Relaxed crystal structures

Cs2NaSb (F-43m), relaxed in r2SCAN+rVV10:
{"group": "F-43m", "cell": {"a": 8.602}, "sites": [["Sb", "4a", 0, 0, 0], ["Cs", "4b", 0.5, 0.5, 0.5], ["Na", "4c", 0.25, 0.25, 0.25], ["Cs", "4d", 0.75, 0.75, 0.75]]}

Cs3Na3Sb2 (P-4m2), relaxed in r2SCAN+rVV10:
{"group": "P-4m2", "cell": {"a": 5.833, "c": 8.475}, "sites": [["Na", "1a", 0, 0, 0], ["Na", "1b", 0.5, 0.5, 0], ["Na", "1c", 0.5, 0.5, 0.5], ["Cs", "1d", 0, 0, 0.5], ["Sb", "2g", 0, 0.5, 0.2228], ["Cs", "2g", 0, 0.5, 0.7651]]}

K2NaSb (Fm-3m), relaxed in r2SCAN+rVV10:
{"group": "Fm-3m", "cell": {"a": 8.261}, "sites": [["Sb", "4a", 0, 0, 0], ["Na", "4b", 0.5, 0.5, 0.5], ["K", "8c", 0.25, 0.25, 0.25]]}

NaSr2Sb (Fm-3m), relaxed in r2SCAN+rVV10:
{"group": "Fm-3m", "cell": {"a": 8.155}, "sites": [["Sb", "4a", 0, 0, 0], ["Na", "4b", 0.5, 0.5, 0.5], ["Sr", "8c", 0.25, 0.25, 0.25]]}

K2NaSb (P42/mmc), relaxed in r2SCAN+rVV10:
{"group": "P4_2/mmc", "cell": {"a": 5.693, "c": 8.067}, "sites": [["Sb", "2c", 0, 0.5, 0], ["K", "2d", 0, 0.5, 0.5], ["Na", "2e", 0, 0, 0.25], ["K", "2f", 0.5, 0.5, 0.25]]}

K2NaSb (P4/nmm), relaxed in r2SCAN+rVV10:
{"group": "P4/nmm", "origin": 2, "cell": {"a": 5.593, "c": 8.301}, "sites": [["Na", "2a", 0.75, 0.25, 0], ["K", "2b", 0.75, 0.25, 0.5], ["Sb", "2c", 0.25, 0.25, 0.2246], ["K", "2c", 0.25, 0.25, 0.7817]]}
